Relaxed structures from a DFT study of CH2CH adsorbed on Al/Sc-terminated Al3Sc(111) precovered with 13.8 N per nm²

They can include metastable forms and reference structures, such as a clean host or a free molecule. Learned potentials proposed many of the starting structures, and made any amorphous part.

A slab (Al48C2H3N16Sc16), relaxed in rev-vdW-DF2 with the first 32 atoms held:
85
Lattice="11.5808 0 0 -5.7904 10.0292 0 0 0 25" pbc="T T F"
Sc 0 0 6
Al 2.895 0 6
Sc 5.79 0 6
Al 8.686 0 6
Al -1.448 2.507 6
Al 1.448 2.507 6
Al 4.343 2.507 6
Al 7.238 2.507 6
Sc -2.895 5.015 6
Al 0 5.015 6
Sc 2.895 5.015 6
Al 5.79 5.015 6
Al -4.343 7.522 6
Al -1.448 7.522 6
Al 1.448 7.522 6
Al 4.343 7.522 6
Al 1.448 0.836 8.364
Al 4.343 0.836 8.364
Al 7.238 0.836 8.364
Al 10.133 0.836 8.364
Sc 0 3.343 8.364
Al 2.895 3.343 8.364
Sc 5.79 3.343 8.364
Al 8.686 3.343 8.364
Al -1.448 5.85 8.364
Al 1.448 5.85 8.364
Al 4.343 5.85 8.364
Al 7.238 5.85 8.364
Sc -2.895 8.358 8.364
Al 0 8.358 8.364
Sc 2.895 8.358 8.364
Al 5.79 8.358 8.364
Al 0.005 1.56 10.484
Al 1.532 4.378 10.553
Sc 2.902 1.836 10.684
Al 4.322 4.302 10.707
Al -2.832 6.684 10.733
Al 4.277 9.014 10.669
Al -1.489 9.338 10.735
Al 1.449 9.279 10.737
Sc 8.826 1.659 10.769
Al 7.447 4.152 10.773
Sc 0.001 6.755 10.933
Al -4.435 9.216 10.882
Sc 5.899 6.61 11.05
Al 2.902 6.682 11.126
Al 5.929 1.862 11.224
Al -1.498 4.137 11.689
N 0.429 4.758 12.083
N -0.897 2.216 12.158
Al 0.843 2.799 12.671
N 2.61 2.095 12.792
Sc 10.899 0.204 12.926
N -4.632 9.318 12.855
Al 2.704 0.226 12.963
N 5.923 1.834 13.175
N 2.614 6.606 13.193
Al 4.22 7.458 13.326
N 5.784 6.45 13.425
Sc 0.13 9.808 13.365
N -1.844 4.518 13.549
Sc 2.464 4.525 13.651
Al -0.351 5.537 13.708
N -0.437 7.386 13.737
Sc 8.034 5.642 13.773
Al 4.2 2.088 13.937
Al 7.393 2.519 14.077
Al 1.364 7.533 14.142
Al -1.354 2.865 14.156
Al 6.565 8.072 14.212
N 4.002 0.074 14.272
Al 5.482 4.787 14.292
N 8.976 1.581 14.434
Al -1.911 8.26 14.546
N 4.672 8.865 14.49
N 4.023 3.805 14.599
C 0.57 3.191 14.663
N 7.086 4.149 14.715
N 1.517 9.169 14.798
N -3.439 7.422 14.857
Al 3.144 9.857 14.897
C 0.666 4.635 15.229
H 1.098 2.447 15.284
H 1.65 4.818 15.731
H -0.041 4.884 16.044

A slab (Al48C2H3N16Sc16), relaxed in rev-vdW-DF2 with the first 32 atoms held:
85
Lattice="11.5808 0 0 -5.7904 10.0292 0 0 0 25" pbc="T T F"
Sc 0 0 6
Al 2.895 0 6
Sc 5.79 0 6
Al 8.686 0 6
Al -1.448 2.507 6
Al 1.448 2.507 6
Al 4.343 2.507 6
Al 7.238 2.507 6
Sc -2.895 5.015 6
Al 0 5.015 6
Sc 2.895 5.015 6
Al 5.79 5.015 6
Al -4.343 7.522 6
Al -1.448 7.522 6
Al 1.448 7.522 6
Al 4.343 7.522 6
Al 1.448 0.836 8.364
Al 4.343 0.836 8.364
Al 7.238 0.836 8.364
Al 10.133 0.836 8.364
Sc 0 3.343 8.364
Al 2.895 3.343 8.364
Sc 5.79 3.343 8.364
Al 8.686 3.343 8.364
Al -1.448 5.85 8.364
Al 1.448 5.85 8.364
Al 4.343 5.85 8.364
Al 7.238 5.85 8.364
Sc -2.895 8.358 8.364
Al 0 8.358 8.364
Sc 2.895 8.358 8.364
Al 5.79 8.358 8.364
Al 1.445 9.254 10.54
Al 0.018 1.619 10.619
Al 4.349 4.225 10.597
Al 1.421 4.312 10.639
Al -2.868 6.7 10.609
Al 7.295 4.022 10.69
Sc 0.009 6.789 10.687
Al 4.485 9.068 10.721
Al -1.535 9.334 10.716
Sc 8.781 1.529 10.927
Al -1.457 4.119 10.864
Sc 5.909 6.559 10.892
Al 5.766 1.752 11.018
Al 2.952 6.755 11.005
Sc 2.813 1.879 11.059
Al -4.39 9.211 11.182
N -1.678 9.404 12.627
N -1.474 4.16 12.809
N 0.022 6.975 12.817
Al 0.066 5.11 12.932
N 3.006 6.715 12.922
N 5.685 1.666 13.037
Al -1.669 7.621 13.041
Sc 8.408 5.307 13.117
Sc 0.324 9.638 13.079
Al 7.292 2.469 13.226
Sc 3.168 4.681 13.233
N -4.426 9.401 13.173
N 2.651 2.191 13.349
N 8.784 1.332 13.397
Al 4.543 7.543 13.373
Sc 11.186 0.471 13.455
N 6.05 6.419 13.461
Al 2.87 0.294 13.66
Al -4.34 7.745 13.91
Al 1.501 7.019 13.97
Al 9.719 2.868 14.088
Al 4.386 2.336 14.156
N 1.329 4.87 14.245
Al 1.207 3.018 14.309
N -2.781 6.958 14.269
N 7.658 3.846 14.379
Al 6.058 4.801 14.433
N 4.523 8.981 14.446
Al 2.896 9.72 14.385
N 1.403 8.759 14.571
N -0.293 2.143 14.666
N 4.488 4.049 14.67
C 3.887 0.513 15.43
H -1.099 9.818 15.647
H 2.827 2.121 16.402
C 3.604 1.346 16.461
H 4.119 1.308 17.428

A slab (Al48C2H3N16Sc16), relaxed in rev-vdW-DF2 with the first 32 atoms held:
85
Lattice="11.5808 0 0 -5.7904 10.0292 0 0 0 25" pbc="T T F"
Sc 0 0 6
Al 2.895 0 6
Sc 5.79 0 6
Al 8.686 0 6
Al -1.448 2.507 6
Al 1.448 2.507 6
Al 4.343 2.507 6
Al 7.238 2.507 6
Sc -2.895 5.015 6
Al 0 5.015 6
Sc 2.895 5.015 6
Al 5.79 5.015 6
Al -4.343 7.522 6
Al -1.448 7.522 6
Al 1.448 7.522 6
Al 4.343 7.522 6
Al 1.448 0.836 8.364
Al 4.343 0.836 8.364
Al 7.238 0.836 8.364
Al 10.133 0.836 8.364
Sc 0 3.343 8.364
Al 2.895 3.343 8.364
Sc 5.79 3.343 8.364
Al 8.686 3.343 8.364
Al -1.448 5.85 8.364
Al 1.448 5.85 8.364
Al 4.343 5.85 8.364
Al 7.238 5.85 8.364
Sc -2.895 8.358 8.364
Al 0 8.358 8.364
Sc 2.895 8.358 8.364
Al 5.79 8.358 8.364
Sc 8.679 1.801 10.597
Al 1.527 4.086 10.631
Al -1.477 4.218 10.566
Al 2.937 6.638 10.645
Al -0.045 1.7 10.709
Al 5.817 1.661 10.693
Al 7.155 4.223 10.655
Al -1.391 9.201 10.688
Al -4.375 9.259 10.726
Al 4.31 4.122 10.836
Sc 0.08 6.667 10.809
Sc 5.755 6.754 10.881
Al -2.893 6.776 11.077
Al 1.519 9.331 11.075
Al 4.403 9.438 11.196
Sc 2.913 1.666 11.423
N 1.416 3.398 12.528
Al -0.099 4.455 12.744
N 4.215 3.769 12.816
N 0.403 6.279 12.888
N -2.833 6.439 12.944
Al 5.762 4.745 13.007
N 5.6 6.601 13.039
N 1.518 9.36 13.038
Sc 8.663 4.323 13.08
Sc 2.582 5.202 13.232
N 4.407 9.356 13.198
Al 8.749 0.453 13.326
Sc 5.511 0.159 13.402
Al 4.153 7.598 13.537
N 3.024 0.96 13.669
Al 1.135 7.736 13.831
Sc -5.286 9.856 13.778
Al -1.231 6.522 13.854
Al 1.666 2.332 14.047
Al 7.218 6.723 13.988
N 8.71 2.098 14.211
Al 4.163 2.478 14.194
N -1.163 4.515 14.286
N 2.705 6.912 14.339
N 7.015 4.596 14.373
N -0.889 8.326 14.361
Al -2.584 9.128 14.409
N 0.191 1.619 14.746
N 5.685 1.715 14.726
Al -1.212 2.711 14.707
N -4.185 8.395 14.716
Al 7.089 2.781 14.753
H 4.337 5.007 15.303
C 2.771 3.506 15.425
C 3.443 4.627 15.811
H 2.004 3.215 16.165
H 3.203 5.17 16.729

A slab (Al48C2H3N16Sc16), relaxed in rev-vdW-DF2 with the first 32 atoms held:
85
Lattice="11.5808 0 0 -5.7904 10.0292 0 0 0 25" pbc="T T F"
Sc 0 0 6
Al 2.895 0 6
Sc 5.79 0 6
Al 8.686 0 6
Al -1.448 2.507 6
Al 1.448 2.507 6
Al 4.343 2.507 6
Al 7.238 2.507 6
Sc -2.895 5.015 6
Al 0 5.015 6
Sc 2.895 5.015 6
Al 5.79 5.015 6
Al -4.343 7.522 6
Al -1.448 7.522 6
Al 1.448 7.522 6
Al 4.343 7.522 6
Al 1.448 0.836 8.364
Al 4.343 0.836 8.364
Al 7.238 0.836 8.364
Al 10.133 0.836 8.364
Sc 0 3.343 8.364
Al 2.895 3.343 8.364
Sc 5.79 3.343 8.364
Al 8.686 3.343 8.364
Al -1.448 5.85 8.364
Al 1.448 5.85 8.364
Al 4.343 5.85 8.364
Al 7.238 5.85 8.364
Sc -2.895 8.358 8.364
Al 0 8.358 8.364
Sc 2.895 8.358 8.364
Al 5.79 8.358 8.364
Al 5.805 1.698 10.644
Sc 8.691 1.817 10.62
Al -1.38 4.181 10.655
Al 2.943 6.569 10.67
Sc 0.062 6.671 10.7
Al -1.383 9.136 10.655
Al -4.408 9.178 10.656
Sc 2.95 1.491 10.804
Al 0.037 1.644 10.793
Al 7.096 4.186 10.753
Al -2.946 6.63 10.867
Sc 5.746 6.715 10.923
Al 1.562 4.039 11.023
Al 1.472 9.336 11.036
Al 4.332 9.384 11.089
Al 4.241 4.028 11.323
N -2.942 6.583 12.782
N 0.143 6.71 12.761
N 1.483 3.978 12.992
Al -1.458 7.599 12.995
N 1.402 9.494 12.956
Al -0.047 4.942 13.13
N 5.658 6.804 13.136
N 4.243 9.309 13.061
Sc 8.785 4.53 13.198
N 4.225 4.077 13.306
Al 5.788 4.959 13.281
Al 3.969 7.527 13.34
Al 8.665 0.396 13.448
Sc 5.446 0.516 13.355
Al 1.558 2.167 13.388
Sc -5.395 9.642 13.613
N 3.161 1.203 13.704
Al 1.017 7.918 13.857
Al 7.313 6.876 14.066
N 8.704 2.064 14.179
Sc 2.67 5.017 14.306
N -0.953 8.765 14.325
N 0.225 1.466 14.383
N -1.179 4.373 14.381
N 2.561 7.022 14.373
Al -1.148 2.583 14.508
Al 4.141 2.628 14.535
N 7.152 4.756 14.495
Al -2.613 9.533 14.603
N 5.752 1.879 14.833
Al 7.178 2.904 14.792
N -4.086 8.542 14.766
C 3.086 3.423 16.107
H 2.252 2.84 16.53
H 4.29 5.158 16.519
C 3.459 4.504 16.829
H 2.991 4.794 17.776

A slab (Al48N16Sc16), relaxed in rev-vdW-DF2 with the first 32 atoms held:
80
Lattice="11.5808 0 0 -5.7904 10.0292 0 0 0 25" pbc="T T F"
Sc 0 0 6
Al 2.895 0 6
Sc 5.79 0 6
Al 8.686 0 6
Al -1.448 2.507 6
Al 1.448 2.507 6
Al 4.343 2.507 6
Al 7.238 2.507 6
Sc -2.895 5.015 6
Al 0 5.015 6
Sc 2.895 5.015 6
Al 5.79 5.015 6
Al -4.343 7.522 6
Al -1.448 7.522 6
Al 1.448 7.522 6
Al 4.343 7.522 6
Al 1.448 0.836 8.364
Al 4.343 0.836 8.364
Al 7.238 0.836 8.364
Al 10.133 0.836 8.364
Sc 0 3.343 8.364
Al 2.895 3.343 8.364
Sc 5.79 3.343 8.364
Al 8.686 3.343 8.364
Al -1.448 5.85 8.364
Al 1.448 5.85 8.364
Al 4.343 5.85 8.364
Al 7.238 5.85 8.364
Sc -2.895 8.358 8.364
Al 0 8.358 8.364
Sc 2.895 8.358 8.364
Al 5.79 8.358 8.364
Al 0.01 1.568 10.461
Al 1.429 4.349 10.555
Sc 8.832 1.688 10.749
Sc 2.873 1.846 10.704
Al 4.295 4.286 10.672
Al -2.8 6.637 10.748
Al 4.294 9.051 10.664
Al 1.439 9.321 10.69
Al -1.517 9.376 10.736
Al 7.454 4.154 10.796
Al 2.893 6.717 10.892
Al -4.443 9.227 10.889
Sc 5.897 6.595 11.021
Al 5.895 1.837 11.219
Sc 0.006 6.846 11.322
Al -1.484 4.14 11.859
N -0.976 2.244 11.974
N 0.49 4.621 12.241
N 2.47 2.142 12.842
N -4.69 9.328 12.835
Al 0.693 2.747 12.888
N 2.538 6.788 12.874
Al 2.609 0.274 13.003
Sc 10.875 0.317 13.005
Al 4.162 7.577 13.149
N 5.892 1.796 13.157
Sc 2.604 4.712 13.242
N 5.701 6.489 13.302
Sc 0.137 9.743 13.394
N -0.487 7.358 13.519
Sc 8.118 5.597 13.733
N -1.726 4.445 13.802
Al 4.166 2.136 13.886
Al -0.205 5.453 13.94
Al 7.362 2.521 14.013
Al 6.512 8.039 14.142
N 3.968 0.053 14.221
Al 5.47 4.841 14.186
Al 1.343 7.342 14.23
Al -1.342 2.767 14.44
N 3.983 3.891 14.421
Al -1.962 8.228 14.397
N 4.618 8.865 14.441
N 8.896 1.537 14.458
N 7.057 4.166 14.616
N -3.477 7.387 14.765
N 1.47 9.036 14.812
Al 3.066 9.79 14.894
